Relaxed structures from a DFT study of Ru on W's site beside a vacancy of S in free-standing monolayer 2H-WS2

They can include metastable forms and reference structures, such as a clean host or a free molecule. Learned potentials proposed many of the starting structures, and made any amorphous part.

A slab (RuS71W35, charge +2), relaxed in r2SCAN+rVV10:
107
Lattice="19.0199 0 0 -9.5099 16.4717 0 0 0 19" pbc="T T F"
S 0 1.809 7.907
S 3.155 1.849 7.902
S 15.866 1.849 7.9
S -1.607 4.569 7.91
S 1.608 4.568 7.91
S 0 7.318 7.949
S -6.337 12.805 7.943
S -3.169 12.808 7.95
S 3.167 12.807 7.95
S 6.335 12.803 7.943
S 9.509 12.81 7.941
S 7.93 15.549 7.898
S -7.933 15.552 7.899
S -4.751 15.556 7.939
S 4.751 15.556 7.938
S 6.333 1.84 7.96
S 9.51 1.838 7.966
S 12.687 1.84 7.959
S 4.76 4.577 7.961
S 7.925 4.579 7.974
S 11.093 4.579 7.973
S 14.259 4.577 7.96
S -3.178 7.318 7.958
S 3.178 7.317 7.959
S 6.344 7.319 7.971
S 9.509 7.319 7.975
S 12.676 7.319 7.971
S -4.76 10.062 7.963
S -1.589 10.064 7.956
S 1.587 10.063 7.956
S 4.759 10.062 7.963
S 7.927 10.062 7.964
S 11.093 10.062 7.963
S -0.001 12.811 7.955
S -1.585 15.562 7.955
S 1.584 15.562 7.955
Ru -0.001 0.001 9.388
W -1.545 2.736 9.433
W 1.547 2.736 9.432
W 6.331 0.008 9.512
W 9.51 0.003 9.522
W 12.687 0.008 9.511
W 4.726 2.739 9.517
W 7.92 2.746 9.531
W 11.1 2.746 9.53
W 14.294 2.739 9.516
W 0.001 5.455 9.48
W 3.165 5.479 9.516
W 6.336 5.489 9.535
W 9.509 5.491 9.539
W 12.683 5.489 9.534
W 15.854 5.479 9.515
W -1.586 8.228 9.515
W 1.585 8.228 9.516
W 4.755 8.233 9.53
W 7.925 8.238 9.536
W 11.094 8.238 9.535
W 14.264 8.233 9.529
W -3.173 10.982 9.52
W 0 10.978 9.518
W 3.172 10.982 9.52
W 6.346 10.986 9.523
W 9.51 10.991 9.52
W 12.673 10.986 9.522
W -4.76 13.729 9.505
W -1.589 13.728 9.516
W 1.588 13.728 9.516
W 4.758 13.727 9.505
W 7.922 13.749 9.488
W -7.924 13.751 9.49
W -6.377 16.47 9.471
W 6.376 16.469 9.47
S 3.075 1.819 11.028
S 15.945 1.82 11.026
S -1.544 4.507 11.031
S 1.545 4.506 11.033
S -7.988 15.641 11.003
S 7.986 15.638 11.003
S 6.316 1.827 11.08
S 9.51 1.828 11.091
S 12.704 1.827 11.078
S 4.739 4.566 11.084
S 7.92 4.571 11.099
S 11.1 4.572 11.099
S 14.28 4.566 11.083
S -3.161 7.311 11.083
S 0 7.289 11.064
S 3.16 7.31 11.084
S 6.337 7.322 11.098
S 9.51 7.323 11.102
S 12.683 7.321 11.097
S -4.758 10.072 11.087
S -1.585 10.061 11.08
S 1.584 10.061 11.081
S 4.757 10.072 11.087
S 7.928 10.079 11.092
S 11.092 10.079 11.092
S -6.352 12.836 11.071
S -3.178 12.818 11.079
S -0.001 12.812 11.078
S 3.176 12.817 11.078
S 6.35 12.835 11.071
S 9.509 12.846 11.061
S -4.789 15.568 11.054
S -1.594 15.558 11.078
S 1.593 15.558 11.078
S 4.787 15.567 11.052

A slab (RuS71W35), relaxed in r2SCAN+rVV10:
107
Lattice="19.0199 0 0 -9.5099 16.4717 0 0 0 19" pbc="T T F"
S -0.001 1.754 7.889
S 3.148 1.844 7.936
S 15.872 1.844 7.938
S -1.598 4.572 7.91
S 1.597 4.572 7.909
S -0.001 7.339 7.943
S -6.323 12.796 7.95
S 9.509 12.802 7.936
S -7.878 15.533 7.877
S 7.876 15.533 7.877
S 6.335 1.84 7.981
S 9.51 1.839 7.999
S 12.685 1.84 7.982
S 4.757 4.572 7.98
S 7.924 4.575 8
S 11.095 4.575 8.001
S 14.262 4.572 7.981
S -3.175 7.313 7.972
S 3.174 7.314 7.972
S 6.34 7.314 7.991
S 9.51 7.313 7.997
S 12.679 7.314 7.991
S -4.754 10.058 7.979
S -1.587 10.07 7.971
S 1.586 10.071 7.971
S 4.753 10.058 7.979
S 7.922 10.056 7.977
S 11.096 10.056 7.977
S -3.162 12.81 7.971
S 0 12.817 7.979
S 3.162 12.811 7.972
S 6.322 12.796 7.95
S -4.736 15.557 7.952
S -1.58 15.565 7.983
S 1.58 15.565 7.984
S 4.736 15.557 7.954
Ru 9.509 16.366 9.313
W -1.466 2.768 9.433
W 1.466 2.768 9.432
W 3.156 0.004 9.48
W 6.333 0.007 9.536
W 12.687 0.007 9.537
W 15.863 0.004 9.481
W 4.725 2.743 9.527
W 14.294 2.743 9.529
W -3.152 5.471 9.526
W 0 5.481 9.478
W 3.151 5.471 9.525
W -4.75 8.229 9.546
W -1.584 8.232 9.524
W 1.583 8.232 9.524
W 4.749 8.229 9.545
W -6.342 10.984 9.533
W -3.17 10.982 9.537
W 0 10.981 9.535
W 3.169 10.982 9.537
W 6.341 10.984 9.534
W 9.509 10.99 9.525
W -7.918 13.747 9.477
W -4.757 13.729 9.521
W -1.587 13.73 9.541
W 1.586 13.73 9.542
W 4.756 13.729 9.522
W 7.917 13.747 9.478
W 9.51 0.004 9.553
W 7.914 2.744 9.559
W 11.105 2.744 9.56
W 6.33 5.487 9.555
W 9.509 5.488 9.564
W 12.689 5.487 9.556
W 7.923 8.236 9.553
W 11.096 8.236 9.553
S 3.033 1.842 11.03
S 15.986 1.842 11.031
S -7.995 15.645 10.971
S 7.994 15.644 10.972
S 6.303 1.828 11.107
S 9.509 1.831 11.12
S 12.716 1.828 11.108
S -1.512 4.518 11.061
S 1.511 4.517 11.06
S 4.724 4.56 11.1
S 7.914 4.573 11.122
S 11.104 4.573 11.123
S 14.295 4.561 11.102
S -3.152 7.3 11.094
S 0 7.296 11.069
S 3.151 7.3 11.094
S 6.331 7.321 11.115
S 9.509 7.325 11.12
S 12.688 7.321 11.115
S -4.756 10.069 11.101
S -1.584 10.058 11.094
S 1.583 10.058 11.094
S 4.755 10.069 11.101
S 7.929 10.082 11.1
S 11.091 10.083 11.1
S -6.359 12.839 11.075
S -3.18 12.817 11.096
S -0.001 12.811 11.102
S 3.179 12.816 11.097
S 6.358 12.838 11.076
S 9.51 12.855 11.052
S -4.785 15.568 11.072
S -1.596 15.559 11.106
S 1.595 15.559 11.107
S 4.785 15.568 11.073

A slab (RuS71W35, net moment 2 μB), relaxed in r2SCAN+rVV10:
107
Lattice="19.0199 0 0 -9.5099 16.4717 0 0 0 19" pbc="T T F"
S -0.001 1.764 7.929
S 3.183 1.829 7.904
S 15.836 1.829 7.906
S -1.597 4.574 7.914
S 1.596 4.574 7.913
S -7.89 15.543 7.891
S -4.733 15.549 7.942
S 4.733 15.549 7.944
S 7.889 15.543 7.892
S 6.344 1.838 7.962
S 9.51 1.836 7.976
S 12.676 1.838 7.964
S 4.76 4.579 7.964
S 7.927 4.581 7.981
S 11.093 4.581 7.982
S 14.259 4.578 7.965
S -3.174 7.316 7.97
S -0.001 7.319 7.959
S 3.173 7.316 7.969
S 6.342 7.324 7.982
S 9.51 7.325 7.986
S 12.677 7.323 7.983
S -4.756 10.062 7.978
S -1.586 10.061 7.972
S 1.585 10.061 7.972
S 4.755 10.062 7.978
S 7.925 10.069 7.978
S 11.094 10.069 7.978
S -6.33 12.804 7.955
S -3.162 12.803 7.966
S 0 12.807 7.971
S 3.162 12.804 7.967
S 6.329 12.805 7.956
S 9.509 12.819 7.953
S -1.578 15.556 7.966
S 1.578 15.556 7.967
W -1.559 2.73 9.419
W 1.558 2.73 9.418
Ru 9.51 16.391 9.361
W 3.174 0.009 9.475
W 6.34 0.004 9.519
W 9.51 0.002 9.533
W 12.68 0.004 9.52
W 15.846 0.009 9.477
W 4.738 2.742 9.512
W 7.921 2.747 9.537
W 11.099 2.747 9.538
W 14.281 2.742 9.514
W -3.159 5.473 9.519
W -0.001 5.461 9.495
W 3.159 5.472 9.518
W 6.336 5.49 9.54
W 9.51 5.493 9.547
W 12.683 5.49 9.541
W -4.752 8.231 9.541
W -1.584 8.225 9.529
W 1.583 8.225 9.529
W 4.751 8.231 9.541
W 7.924 8.242 9.546
W 11.095 8.242 9.546
W -6.342 10.989 9.535
W -3.169 10.979 9.536
W 0 10.976 9.535
W 3.168 10.979 9.536
W 6.341 10.989 9.536
W 9.51 11 9.531
W -4.752 13.728 9.517
W -1.585 13.726 9.531
W 1.584 13.726 9.532
W 4.751 13.728 9.519
W -7.915 13.76 9.493
W 7.914 13.76 9.494
S 3.087 1.828 11.037
S 15.933 1.828 11.039
S -1.546 4.496 11.047
S 1.546 4.496 11.046
S -7.968 15.654 10.999
S 7.968 15.654 10.999
S 6.317 1.829 11.086
S 9.509 1.83 11.099
S 12.702 1.83 11.088
S 4.736 4.562 11.086
S 7.919 4.574 11.104
S 11.1 4.574 11.105
S 14.283 4.562 11.088
S -3.159 7.298 11.093
S 0 7.284 11.076
S 3.158 7.298 11.092
S 6.335 7.32 11.105
S 9.509 7.326 11.109
S 12.684 7.321 11.106
S -4.756 10.069 11.099
S -1.584 10.055 11.095
S 1.583 10.055 11.096
S 4.755 10.069 11.099
S 7.928 10.085 11.101
S 11.091 10.085 11.101
S -6.351 12.842 11.08
S -3.174 12.816 11.092
S -0.001 12.81 11.095
S 3.173 12.815 11.092
S 6.35 12.841 11.081
S 9.51 12.864 11.064
S -4.77 15.568 11.064
S -1.591 15.56 11.091
S 1.59 15.559 11.092
S 4.77 15.568 11.066

A slab (RuS71W35, charge +1, net moment 1 μB), relaxed in r2SCAN+rVV10:
107
Lattice="19.0199 0 0 -9.5099 16.4717 0 0 0 19" pbc="T T F"
S -0.001 1.787 7.907
S 3.153 1.845 7.922
S 15.866 1.845 7.923
S -1.603 4.569 7.91
S 1.602 4.57 7.909
S 0 7.325 7.947
S -6.33 12.801 7.947
S 6.329 12.801 7.948
S 9.509 12.806 7.939
S -7.904 15.543 7.889
S 7.903 15.543 7.889
S -4.743 15.556 7.946
S 4.743 15.556 7.947
S 6.334 1.84 7.97
S 9.51 1.838 7.983
S 12.685 1.84 7.971
S 4.759 4.574 7.969
S 7.925 4.577 7.986
S 11.094 4.577 7.987
S 14.26 4.574 7.97
S -3.177 7.315 7.965
S 3.176 7.315 7.965
S 6.342 7.317 7.98
S 9.51 7.317 7.985
S 12.677 7.317 7.981
S -4.757 10.06 7.972
S -1.587 10.066 7.964
S 1.587 10.066 7.964
S 4.756 10.06 7.972
S 7.925 10.06 7.971
S 11.094 10.06 7.971
S -3.165 12.809 7.962
S 0 12.814 7.968
S 3.164 12.809 7.963
S -1.582 15.563 7.97
S 1.582 15.563 7.971
W -1.515 2.754 9.437
W 1.514 2.754 9.437
Ru 9.51 16.421 9.351
W 3.148 0.002 9.479
W 6.332 0.007 9.525
W 9.51 0.004 9.538
W 12.687 0.007 9.526
W 15.871 0.002 9.48
W 4.728 2.743 9.523
W 7.917 2.746 9.545
W 11.102 2.746 9.546
W 14.291 2.742 9.524
W -3.159 5.475 9.521
W 0 5.464 9.481
W 3.159 5.475 9.521
W 6.334 5.488 9.544
W 12.685 5.488 9.545
W -4.754 8.231 9.538
W -1.585 8.228 9.52
W 1.585 8.228 9.52
W 4.753 8.231 9.537
W 7.924 8.237 9.544
W 11.095 8.237 9.544
W -3.171 10.981 9.529
W 0 10.979 9.528
W 3.17 10.981 9.53
W 6.344 10.986 9.529
W 9.51 10.99 9.523
W 12.675 10.986 9.529
W -7.921 13.749 9.484
W -4.758 13.729 9.514
W -1.587 13.729 9.53
W 1.587 13.729 9.53
W 4.757 13.729 9.515
W 7.92 13.749 9.484
W 9.51 5.49 9.551
S 3.059 1.83 11.033
S 15.96 1.83 11.034
S -7.989 15.644 10.988
S 7.989 15.643 10.989
S 6.311 1.829 11.094
S 9.509 1.83 11.106
S 12.708 1.829 11.096
S -1.534 4.516 11.05
S 1.534 4.516 11.05
S 4.733 4.564 11.093
S 7.917 4.573 11.111
S 11.101 4.573 11.111
S 14.286 4.564 11.094
S -3.157 7.305 11.089
S 0 7.29 11.067
S 3.157 7.305 11.088
S 6.334 7.321 11.106
S 9.509 7.325 11.111
S 12.685 7.321 11.107
S -4.757 10.07 11.094
S -1.584 10.058 11.088
S 1.583 10.058 11.088
S 4.756 10.07 11.094
S 7.928 10.081 11.096
S 11.091 10.081 11.096
S -6.355 12.838 11.074
S -3.178 12.816 11.088
S -0.001 12.811 11.091
S 3.177 12.816 11.089
S 6.355 12.838 11.075
S 9.51 12.851 11.057
S -4.784 15.568 11.065
S -1.595 15.56 11.093
S 1.594 15.56 11.094
S 4.783 15.568 11.066

A slab (RuS71W35, charge +1, net moment 1 μB), relaxed in HSE06:
107
Lattice="18.9535 0 0 -9.4768 16.4142 0 0 0 19" pbc="T T F"
S 0 1.778 7.919
S 3.143 1.839 7.928
S 15.811 1.84 7.928
S -1.597 4.552 7.916
S 1.598 4.552 7.916
S 9.477 12.763 7.942
S -7.876 15.492 7.895
S 7.875 15.492 7.894
S 6.313 1.834 7.975
S 9.477 1.833 7.987
S 12.641 1.834 7.975
S 4.741 4.557 7.975
S 7.897 4.561 7.99
S 11.056 4.562 7.99
S 14.212 4.558 7.975
S -3.165 7.29 7.97
S 0 7.3 7.952
S 3.165 7.29 7.97
S 6.32 7.292 7.984
S 9.476 7.292 7.988
S 12.633 7.292 7.984
S -4.74 10.025 7.975
S -1.581 10.031 7.968
S 1.581 10.031 7.968
S 4.74 10.026 7.975
S 7.897 10.026 7.974
S 11.056 10.026 7.974
S -6.307 12.758 7.951
S -3.153 12.765 7.966
S 0 12.77 7.972
S 3.153 12.765 7.966
S 6.306 12.758 7.951
S -4.727 15.503 7.953
S -1.576 15.509 7.975
S 1.577 15.509 7.975
S 4.727 15.503 7.952
Ru 9.476 16.358 9.347
W -1.513 2.744 9.44
W 1.514 2.745 9.44
W 3.135 0.001 9.482
W 6.311 0.007 9.525
W 9.477 0.005 9.538
W 12.643 0.008 9.525
W 15.818 0.001 9.481
W 4.713 2.733 9.525
W 7.89 2.737 9.545
W 11.064 2.737 9.545
W 14.241 2.733 9.524
W 0 5.446 9.483
W -3.148 5.456 9.522
W 3.147 5.456 9.522
W 6.312 5.47 9.544
W 12.641 5.47 9.544
W -4.737 8.202 9.536
W -1.58 8.2 9.52
W 1.579 8.201 9.52
W 4.737 8.203 9.537
W 7.897 8.21 9.543
W 11.056 8.209 9.542
W -6.322 10.948 9.527
W -3.16 10.943 9.529
W 0 10.941 9.527
W 3.159 10.943 9.529
W 6.322 10.948 9.527
W 9.477 10.954 9.521
W -7.893 13.704 9.482
W -4.741 13.681 9.514
W -1.582 13.682 9.529
W 1.581 13.682 9.53
W 4.74 13.681 9.514
W 7.893 13.704 9.482
W 9.476 5.472 9.55
S 3.054 1.824 11.032
S 15.9 1.824 11.032
S -1.53 4.503 11.047
S 1.53 4.503 11.048
S -7.967 15.589 10.981
S 7.965 15.589 10.982
S 6.291 1.822 11.091
S 9.477 1.825 11.101
S 12.663 1.823 11.091
S 4.717 4.548 11.09
S 14.235 4.549 11.09
S 7.89 4.558 11.106
S 11.063 4.558 11.106
S -3.146 7.281 11.084
S 0 7.266 11.062
S 3.146 7.281 11.084
S 6.313 7.297 11.101
S 9.476 7.301 11.105
S 12.64 7.296 11.101
S -4.74 10.036 11.088
S -1.579 10.024 11.083
S 1.578 10.024 11.083
S 4.74 10.036 11.089
S 7.901 10.047 11.09
S 11.052 10.047 11.09
S -6.334 12.793 11.068
S -3.167 12.772 11.083
S 0 12.767 11.086
S 3.166 12.772 11.084
S 6.333 12.794 11.069
S 9.477 12.808 11.051
S -4.766 15.513 11.061
S -1.588 15.506 11.089
S 1.588 15.506 11.089
S 4.766 15.513 11.061

A slab (RuS71W35), relaxed in HSE06:
107
Lattice="18.9535 0 0 -9.4768 16.4142 0 0 0 19" pbc="T T F"
S 0 1.743 7.891
S 3.137 1.839 7.941
S 15.816 1.839 7.941
S -1.594 4.553 7.91
S 1.594 4.553 7.91
S 0 7.315 7.941
S 9.477 12.759 7.939
S -7.85 15.483 7.884
S 7.85 15.483 7.883
S 6.313 1.834 7.985
S 9.477 1.833 8.002
S 12.64 1.834 7.984
S 4.742 4.557 7.983
S 7.897 4.56 8.004
S 11.056 4.56 8.004
S 14.211 4.557 7.983
S -3.165 7.287 7.973
S 3.165 7.287 7.973
S 6.319 7.29 7.993
S 9.477 7.289 8
S 12.634 7.29 7.993
S -4.737 10.024 7.981
S -1.582 10.037 7.971
S 1.581 10.037 7.971
S 4.737 10.024 7.981
S 7.896 10.023 7.98
S 11.058 10.023 7.98
S -6.3 12.754 7.953
S -3.151 12.767 7.974
S 0 12.774 7.98
S 3.151 12.767 7.974
S 6.3 12.754 7.953
S -4.72 15.505 7.958
S -1.575 15.512 7.987
S 1.574 15.512 7.986
S 4.719 15.504 7.957
Ru 9.476 16.31 9.312
W -1.459 2.757 9.429
W 1.459 2.757 9.429
W 3.144 0.006 9.482
W 6.311 0.008 9.536
W 12.642 0.008 9.535
W 15.809 0.005 9.481
W 4.71 2.736 9.527
W 14.243 2.735 9.527
W -3.141 5.452 9.523
W 0 5.462 9.47
W 3.14 5.452 9.523
W -4.733 8.201 9.542
W -1.578 8.203 9.519
W 1.578 8.203 9.519
W 4.733 8.201 9.542
W -6.319 10.947 9.532
W -3.159 10.944 9.534
W 0 10.943 9.531
W 3.158 10.944 9.534
W 6.319 10.947 9.531
W 9.477 10.953 9.523
W -7.89 13.702 9.476
W -4.739 13.682 9.52
W -1.581 13.683 9.539
W 1.581 13.683 9.539
W 4.739 13.682 9.52
W 7.89 13.701 9.476
W 9.477 0.005 9.551
W 7.887 2.736 9.558
W 11.066 2.736 9.558
W 6.309 5.469 9.554
W 9.477 5.47 9.563
W 12.644 5.469 9.553
W 7.896 8.209 9.551
W 11.058 8.209 9.551
S 3.025 1.839 11.025
S 15.929 1.839 11.025
S 9.477 12.812 11.046
S -7.969 15.591 10.964
S 7.968 15.591 10.964
S 6.282 1.823 11.102
S 9.477 1.825 11.114
S 12.671 1.823 11.101
S -1.503 4.502 11.051
S 1.503 4.502 11.051
S 4.708 4.546 11.095
S 14.245 4.546 11.094
S 7.887 4.559 11.117
S 11.066 4.559 11.117
S -3.139 7.275 11.085
S 0 7.269 11.058
S 3.139 7.275 11.085
S 6.309 7.297 11.108
S 9.477 7.302 11.113
S 12.644 7.297 11.108
S -4.738 10.035 11.093
S -1.578 10.023 11.085
S 1.578 10.023 11.085
S 4.738 10.035 11.093
S 7.901 10.049 11.093
S 11.052 10.049 11.093
S -6.337 12.795 11.069
S -3.167 12.772 11.09
S 0 12.765 11.094
S 3.167 12.772 11.089
S 6.336 12.795 11.069
S -4.768 15.514 11.067
S -1.589 15.505 11.1
S 1.589 15.505 11.1
S 4.767 15.515 11.067

A slab (RuS71W35, net moment 2 μB), relaxed in HSE06:
107
Lattice="18.9535 0 0 -9.4768 16.4142 0 0 0 19" pbc="T T F"
S -0.001 1.755 7.932
S 3.177 1.82 7.905
S 15.776 1.82 7.905
S -1.592 4.563 7.915
S 1.592 4.563 7.915
S -7.861 15.491 7.895
S -4.714 15.493 7.947
S 4.714 15.493 7.948
S 7.86 15.491 7.895
S 6.324 1.831 7.965
S 9.476 1.83 7.979
S 12.629 1.831 7.965
S 4.744 4.564 7.967
S 7.899 4.566 7.985
S 11.053 4.566 7.984
S 14.208 4.564 7.967
S -3.163 7.293 7.974
S 0 7.294 7.964
S 3.163 7.293 7.974
S 6.32 7.299 7.987
S 9.476 7.301 7.991
S 12.633 7.299 7.986
S -4.739 10.028 7.983
S -1.58 10.027 7.978
S 1.579 10.026 7.978
S 4.738 10.028 7.983
S 7.898 10.035 7.983
S 11.055 10.035 7.982
S -6.307 12.76 7.959
S -3.15 12.758 7.972
S 0 12.761 7.977
S 3.15 12.758 7.972
S 6.306 12.76 7.96
S 9.477 12.774 7.955
S -1.572 15.501 7.971
S 1.572 15.501 7.971
W -1.56 2.723 9.413
W 1.56 2.723 9.413
Ru 9.476 16.328 9.352
W 3.163 0.006 9.475
W 6.319 0.004 9.519
W 9.476 0.002 9.533
W 12.634 0.004 9.519
W 15.79 0.006 9.476
W 4.724 2.733 9.51
W 7.893 2.738 9.536
W 11.059 2.738 9.536
W 14.229 2.733 9.51
W 0 5.442 9.494
W -3.149 5.454 9.517
W 3.149 5.454 9.517
W 6.314 5.472 9.539
W 9.476 5.475 9.546
W 12.639 5.472 9.538
W -4.736 8.203 9.541
W -1.578 8.196 9.529
W 1.578 8.196 9.53
W 4.735 8.203 9.541
W 7.897 8.215 9.546
W 11.056 8.215 9.546
W -3.158 10.94 9.537
W 0 10.937 9.537
W 3.157 10.94 9.537
W -6.32 10.951 9.535
W 6.319 10.951 9.536
W 9.477 10.962 9.531
W -7.887 13.713 9.491
W -4.734 13.68 9.518
W -1.579 13.678 9.532
W 1.578 13.678 9.532
W 4.734 13.68 9.518
W 7.887 13.713 9.491
S 3.081 1.822 11.03
S 15.872 1.822 11.03
S -1.544 4.482 11.04
S 1.543 4.481 11.04
S -7.944 15.602 10.987
S 7.943 15.601 10.988
S 6.296 1.824 11.081
S 9.476 1.825 11.093
S 12.656 1.824 11.08
S 4.72 4.545 11.08
S 14.232 4.546 11.079
S 7.891 4.558 11.099
S 11.061 4.558 11.099
S -3.149 7.272 11.087
S 0 7.259 11.072
S 3.148 7.272 11.088
S 6.314 7.295 11.101
S 9.477 7.302 11.105
S 12.639 7.295 11.1
S -4.74 10.034 11.095
S -1.579 10.019 11.092
S 1.578 10.019 11.093
S 4.739 10.034 11.096
S 7.901 10.051 11.096
S 11.052 10.051 11.096
S -6.33 12.798 11.075
S -3.163 12.771 11.088
S 0 12.765 11.092
S 3.162 12.771 11.089
S 6.329 12.798 11.075
S 9.476 12.821 11.058
S -4.752 15.513 11.059
S -1.585 15.506 11.087
S 1.584 15.506 11.087
S 4.752 15.514 11.059

A slab (RuS71W35, charge -1, net moment 1 μB), relaxed in r2SCAN+rVV10:
107
Lattice="19.0199 0 0 -9.5099 16.4717 0 0 0 19" pbc="T T F"
S 0.004 1.708 7.927
S 3.18 1.844 7.927
S 15.858 1.833 7.931
S -1.592 4.571 7.918
S 1.599 4.568 7.92
S -7.879 15.547 7.895
S 7.841 15.51 7.866
S 6.345 1.843 7.986
S 9.513 1.839 8.006
S 12.682 1.839 7.985
S 4.765 4.581 7.985
S 7.929 4.579 8.011
S 11.097 4.578 8.011
S 14.263 4.575 7.986
S -3.173 7.314 7.984
S 0 7.333 7.957
S 3.173 7.313 7.983
S 6.343 7.32 8.005
S 9.512 7.319 8.013
S 12.68 7.319 8.005
S -4.755 10.061 7.995
S -1.588 10.067 7.984
S 1.583 10.066 7.984
S 4.749 10.054 7.993
S 7.924 10.061 7.994
S 11.096 10.064 7.996
S -6.327 12.804 7.967
S -3.162 12.808 7.984
S -0.003 12.811 7.989
S 3.154 12.803 7.981
S 6.313 12.788 7.962
S 9.51 12.811 7.957
S 4.723 15.549 7.956
S -4.728 15.553 7.952
S -1.578 15.561 7.989
S 1.575 15.56 7.989
Ru 9.458 16.298 9.332
W -1.488 2.747 9.426
W 1.511 2.74 9.423
W 3.19 0.03 9.483
W 6.337 0.004 9.54
W 12.68 0.003 9.54
W 15.846 0 9.48
W 4.736 2.749 9.529
W 14.293 2.741 9.528
W -3.148 5.469 9.532
W 0.001 5.475 9.491
W 3.152 5.471 9.532
W -1.581 8.229 9.537
W 1.581 8.228 9.537
W -0.002 10.978 9.548
W 3.164 10.978 9.55
W 6.335 10.981 9.548
W 9.509 10.998 9.543
W -4.754 13.733 9.532
W 4.745 13.724 9.53
W 7.899 13.747 9.491
W -7.914 13.763 9.496
W 9.51 0.003 9.559
W 7.921 2.746 9.567
W 11.106 2.744 9.566
W 6.335 5.491 9.565
W 9.513 5.491 9.576
W 12.691 5.488 9.565
W -4.748 8.23 9.559
W 4.747 8.228 9.559
W 7.925 8.24 9.568
W 11.098 8.24 9.568
W -6.34 10.99 9.55
W -3.169 10.981 9.551
W -1.586 13.729 9.551
W 1.581 13.727 9.55
S 3.059 1.847 11.042
S 15.976 1.834 11.033
S 7.951 15.623 11.004
S -7.977 15.666 10.987
S 6.31 1.829 11.111
S 9.513 1.829 11.127
S 12.717 1.827 11.11
S -1.516 4.5 11.062
S 1.521 4.497 11.059
S 4.728 4.564 11.106
S 7.918 4.574 11.132
S 11.108 4.572 11.132
S 14.299 4.557 11.104
S -3.149 7.295 11.105
S 0 7.288 11.081
S 3.149 7.294 11.106
S 6.332 7.322 11.127
S 9.512 7.328 11.134
S 12.691 7.321 11.127
S -4.754 10.071 11.115
S -1.584 10.055 11.108
S 1.58 10.054 11.108
S 4.749 10.066 11.115
S 7.927 10.087 11.115
S 11.091 10.089 11.115
S -6.358 12.848 11.09
S -3.178 12.818 11.107
S -0.003 12.809 11.113
S 3.171 12.814 11.107
S 6.345 12.834 11.089
S 9.507 12.867 11.065
S -4.777 15.572 11.082
S -1.594 15.56 11.113
S 1.592 15.558 11.113
S 4.774 15.566 11.076

A slab (RuS71W35, charge -2), relaxed in r2SCAN+rVV10:
107
Lattice="19.0199 0 0 -9.5099 16.4717 0 0 0 19" pbc="T T F"
S -7.776 15.464 7.844
S 1.585 4.581 7.946
S 7.889 15.575 7.947
S -0.021 1.65 8.024
S 3.138 1.823 7.965
S 6.327 1.837 8.007
S 9.498 1.838 8.028
S 12.663 1.846 8.013
S 15.812 1.858 7.951
S -1.599 4.55 7.972
S 4.747 4.572 8.014
S 7.915 4.579 8.035
S 11.083 4.581 8.035
S 14.249 4.59 8.014
S -3.168 7.306 8.013
S 0 7.332 7.99
S 3.171 7.317 8.015
S 6.334 7.322 8.033
S 9.501 7.323 8.038
S 12.674 7.322 8.031
S -4.739 10.044 8.015
S -1.576 10.062 8.011
S 1.592 10.068 8.013
S 4.758 10.068 8.026
S 7.921 10.072 8.027
S 11.094 10.063 8.018
S -6.291 12.766 7.979
S -3.143 12.795 8.002
S 0.01 12.808 8.013
S 3.17 12.811 8.015
S 6.34 12.82 8.006
S 9.507 12.818 7.99
S -4.712 15.54 7.978
S -1.572 15.554 8.01
S 1.578 15.56 8.013
S 4.721 15.551 7.965
W 1.459 2.771 9.448
Ru 9.65 16.168 9.368
W 15.778 0.061 9.514
W -1.561 2.708 9.472
W 4.714 2.733 9.549
W 0.01 5.481 9.527
W -7.867 13.734 9.509
W -4.731 13.712 9.55
W 7.915 13.792 9.538
W -6.34 16.439 9.498
W 6.345 -0.001 9.561
W 9.507 0.002 9.581
W 12.683 -0.001 9.564
W 7.904 2.743 9.588
W 11.085 2.747 9.59
W 14.267 2.761 9.559
W -3.156 5.47 9.567
W 3.141 5.47 9.562
W 6.322 5.487 9.589
W 9.5 5.492 9.599
W 12.676 5.494 9.59
W -4.743 8.224 9.584
W -1.58 8.228 9.567
W 1.58 8.232 9.568
W 4.746 8.235 9.588
W 7.917 8.244 9.595
W 11.091 8.243 9.591
W -6.324 10.967 9.57
W -3.157 10.973 9.574
W 0.007 10.977 9.575
W 3.171 10.984 9.581
W 6.341 10.999 9.583
W 9.513 11.001 9.569
W -1.575 13.722 9.573
W 1.587 13.73 9.576
W 4.758 13.743 9.564
S 3.015 1.823 11.041
S 7.97 15.717 11.021
S 6.291 1.823 11.131
S 9.496 1.828 11.148
S 12.692 1.832 11.134
S 15.919 1.855 11.089
S -1.527 4.496 11.087
S 1.515 4.503 11.105
S 4.715 4.548 11.127
S 14.278 4.574 11.136
S -3.149 7.294 11.136
S -0.001 7.292 11.114
S 3.149 7.297 11.135
S -4.741 10.058 11.139
S -1.577 10.055 11.135
S 1.587 10.058 11.138
S 4.755 10.076 11.146
S 7.931 10.094 11.142
S 11.095 10.087 11.139
S -6.324 12.815 11.11
S -3.162 12.808 11.131
S 0.007 12.809 11.138
S 3.18 12.823 11.134
S 6.365 12.862 11.124
S 9.522 12.87 11.09
S -7.9 15.561 11.061
S -4.765 15.557 11.093
S -1.59 15.554 11.135
S 1.592 15.562 11.136
S 4.765 15.575 11.125
S 7.904 4.571 11.154
S 11.092 4.575 11.155
S 6.326 7.32 11.153
S 9.504 7.329 11.156
S 12.683 7.325 11.15
